Relaxed structures from a DFT study of the reaction Si2H6(g) → SiH3* + SiH3* (dissociative adsorption) at two top atoms that surface each other across a trough (bare Si and bare Si) on otherwise H-covered Si(110)

They can include metastable forms and reference structures, such as a clean host or a free molecule. Learned potentials proposed many of the starting structures, and made any amorphous part.

A slab (H28Si62), relaxed in r2SCAN+rVV10 with the first 24 atoms held:
90
Lattice="11.5311 0 0 0 10.8716 0 0 0 27.5" pbc="T T F"
H 0 0.499 6
H 3.844 0.499 6
H 7.687 0.499 6
H 1.922 3.578 6
H 5.766 3.578 6
H 9.609 3.578 6
H 0 5.934 6
H 3.844 5.934 6
H 7.687 5.934 6
H 1.922 9.014 6
H 5.766 9.014 6
H 9.609 9.014 6
Si 0 1.359 7.217
Si 3.844 1.359 7.217
Si 7.687 1.359 7.217
Si 1.922 2.718 7.217
Si 5.766 2.718 7.217
Si 9.609 2.718 7.217
Si 0 6.795 7.217
Si 3.844 6.795 7.217
Si 7.687 6.795 7.217
Si 1.922 8.154 7.217
Si 5.766 8.154 7.217
Si 9.609 8.154 7.217
Si 3.844 0.002 9.132
Si 7.69 0.003 9.133
Si 1.919 4.077 9.131
Si 5.77 4.07 9.134
Si 9.609 4.075 9.133
Si 3.847 5.425 9.118
Si 7.687 5.434 9.13
Si 11.529 5.436 9.13
Si 1.922 9.516 9.129
Si 5.768 9.518 9.125
Si 9.607 9.512 9.131
Si 11.529 10.87 9.131
Si 1.924 2.71 11.045
Si 3.848 6.808 11.02
Si 11.524 6.8 11.047
Si 1.918 8.154 11.049
Si 5.776 8.158 11.042
Si 0 1.356 11.051
Si 3.852 1.358 11.052
Si 7.682 1.358 11.054
Si 5.769 2.726 11.063
Si 9.606 2.716 11.054
Si 7.689 6.788 11.054
Si 9.602 8.161 11.058
Si 3.873 5.36 12.881
Si 5.772 9.548 12.94
Si 3.851 0.033 12.999
Si 11.528 0.004 12.982
Si 7.686 0.052 13.013
Si 5.784 3.992 13.046
Si 1.908 4.066 12.967
Si 9.602 4.07 12.979
Si 7.664 5.411 12.961
Si 11.523 5.428 12.954
Si 1.938 9.532 12.959
Si 9.594 9.534 12.973
Si 3.861 6.913 14.618
Si 3.949 1.446 14.879
Si 11.526 1.385 14.884
Si 7.573 1.467 14.904
Si 1.952 2.688 14.871
Si 9.579 2.701 14.89
Si 7.702 6.78 14.873
Si 11.509 6.784 14.871
Si 1.889 8.142 14.877
Si 5.813 8.168 14.852
Si 9.604 8.155 14.876
Si 5.745 2.946 15.154
H 3.976 5.648 15.796
H 0.01 0.499 16.09
H 3.86 0.536 16.07
H 7.651 0.547 16.086
H 1.927 3.599 16.066
H 9.63 3.605 16.083
H 7.678 5.949 16.116
H 11.517 5.924 16.095
H 2.001 8.969 16.115
H 5.693 8.998 16.088
H 9.607 9.003 16.107
Si 3.776 5.77 17.352
H 2.312 5.949 17.493
H 4.467 7.032 17.713
H 4.063 2.631 17.943
Si 4.659 3.892 18.43
H 6.135 3.918 18.412
H 4.194 4.126 19.834

A slab (H28Si62), relaxed in r2SCAN+rVV10 with the first 24 atoms held:
90
Lattice="11.5311 0 0 0 10.8716 0 0 0 27.5" pbc="T T F"
H 0 0.499 6
H 3.844 0.499 6
H 7.687 0.499 6
H 1.922 3.578 6
H 5.766 3.578 6
H 9.609 3.578 6
H 0 5.934 6
H 3.844 5.934 6
H 7.687 5.934 6
H 1.922 9.014 6
H 5.766 9.014 6
H 9.609 9.014 6
Si 0 1.359 7.217
Si 3.844 1.359 7.217
Si 7.687 1.359 7.217
Si 1.922 2.718 7.217
Si 5.766 2.718 7.217
Si 9.609 2.718 7.217
Si 0 6.795 7.217
Si 3.844 6.795 7.217
Si 7.687 6.795 7.217
Si 1.922 8.154 7.217
Si 5.766 8.154 7.217
Si 9.609 8.154 7.217
Si 0.001 -0.001 9.128
Si 3.845 0.001 9.129
Si 7.685 0.002 9.132
Si 1.923 4.078 9.128
Si 5.764 4.073 9.142
Si 9.609 4.076 9.129
Si 0 5.433 9.128
Si 3.845 5.434 9.129
Si 7.686 5.43 9.122
Si 1.923 9.514 9.13
Si 5.765 9.514 9.129
Si 9.608 9.516 9.129
Si 0.003 1.361 11.044
Si 3.846 1.358 11.05
Si 1.925 2.719 11.045
Si 9.61 2.716 11.048
Si 3.844 6.794 11.046
Si 7.687 6.795 11.03
Si 11.53 6.793 11.046
Si 1.92 8.15 11.046
Si 5.766 8.152 11.046
Si 9.609 8.153 11.044
Si 7.685 1.361 11.053
Si 5.764 2.723 11.08
Si 7.692 5.439 12.944
Si 0.001 0.002 12.961
Si 1.921 4.076 12.965
Si 5.763 4.094 13.011
Si 9.61 4.076 12.966
Si 0 5.436 12.967
Si 3.838 5.444 12.971
Si 1.918 9.507 12.965
Si 5.768 9.504 12.97
Si 9.611 9.517 12.96
Si 3.841 10.858 12.959
Si 7.686 10.87 12.968
Si 7.706 6.81 14.839
Si -0.001 1.366 14.872
Si 3.852 1.36 14.858
Si 7.68 1.367 14.877
Si 1.925 2.703 14.868
Si 5.766 2.725 14.935
Si 9.605 2.708 14.878
Si 0.003 6.803 14.879
Si 3.84 6.809 14.882
Si 5.773 8.136 14.886
Si 1.92 8.151 14.883
Si 9.62 8.155 14.87
H 7.754 5.886 16.008
H 0 0.492 16.085
H 3.848 0.495 16.079
H 7.685 0.495 16.091
H 1.909 3.582 16.076
H 9.604 3.582 16.092
H 3.827 5.923 16.087
H 11.524 5.931 16.093
H 1.915 9.028 16.093
H 5.786 9.013 16.096
H 9.606 9.022 16.088
Si 5.507 3.455 17.165
H 4.044 3.629 17.391
H 5.895 2.218 17.907
H 6.1 6.548 17.855
H 8.021 5.128 18.286
Si 6.541 5.209 18.323
H 6.098 5.041 19.734

A slab (H28Si62), relaxed in r2SCAN+rVV10 with the first 24 atoms held:
90
Lattice="11.5311 0 0 0 10.8716 0 0 0 27.5" pbc="T T F"
H 0 0.499 6
H 3.844 0.499 6
H 7.687 0.499 6
H 1.922 3.578 6
H 5.766 3.578 6
H 9.609 3.578 6
H 0 5.934 6
H 3.844 5.934 6
H 7.687 5.934 6
H 1.922 9.014 6
H 5.766 9.014 6
H 9.609 9.014 6
Si 0 1.359 7.217
Si 3.844 1.359 7.217
Si 7.687 1.359 7.217
Si 1.922 2.718 7.217
Si 5.766 2.718 7.217
Si 9.609 2.718 7.217
Si 0 6.795 7.217
Si 3.844 6.795 7.217
Si 7.687 6.795 7.217
Si 1.922 8.154 7.217
Si 5.766 8.154 7.217
Si 9.609 8.154 7.217
Si 0.003 0 9.131
Si 1.924 4.079 9.128
Si 5.761 4.088 9.12
Si 9.612 4.078 9.13
Si 0.002 5.438 9.133
Si 3.839 5.443 9.136
Si 7.69 5.436 9.131
Si 1.92 9.509 9.134
Si 5.764 9.51 9.134
Si 9.612 9.514 9.13
Si 3.842 10.867 9.128
Si 7.686 10.867 9.125
Si 3.835 1.356 11.048
Si 7.691 1.36 11.04
Si 5.761 2.705 11.025
Si 9.617 2.712 11.046
Si 7.683 6.801 11.045
Si 9.61 8.152 11.046
Si 0.009 1.353 11.055
Si 1.922 2.725 11.052
Si 0.005 6.797 11.054
Si 3.839 6.783 11.068
Si 1.93 8.157 11.057
Si 5.754 8.153 11.055
Si 5.733 4.157 12.889
Si 7.671 10.84 12.934
Si 1.944 4.105 12.956
Si 9.616 4.084 12.954
Si 0.006 5.444 12.979
Si 7.702 5.447 12.969
Si 1.927 9.463 13.017
Si 5.757 9.471 13.007
Si 9.617 9.506 12.971
Si 0.017 10.848 12.966
Si 3.843 10.841 12.951
Si 3.823 5.526 13.061
Si 5.756 2.586 14.615
Si 7.725 1.348 14.849
Si 3.786 1.356 14.871
Si 11.529 1.35 14.869
Si 1.889 2.737 14.865
Si 9.624 2.721 14.867
Si 0.033 6.816 14.888
Si 7.667 6.825 14.872
Si 2.041 8.045 14.907
Si 5.662 8.057 14.894
Si 9.618 8.134 14.876
Si 3.862 6.559 15.181
H 5.819 3.793 15.856
H 0 0.504 16.101
H 3.903 0.527 16.109
H 7.622 0.491 16.067
H 1.877 3.573 16.101
H 9.594 3.569 16.098
H 7.72 5.913 16.062
H 11.507 5.914 16.082
H 1.956 8.97 16.085
H 5.759 8.978 16.076
H 9.603 9.023 16.081
H 3.908 3.672 17.355
Si 5.377 3.817 17.369
H 5.83 5.167 17.767
H 5.963 0.773 18.142
H 7.95 2.184 18.273
Si 6.491 2.105 18.52
H 6.222 2.356 19.96
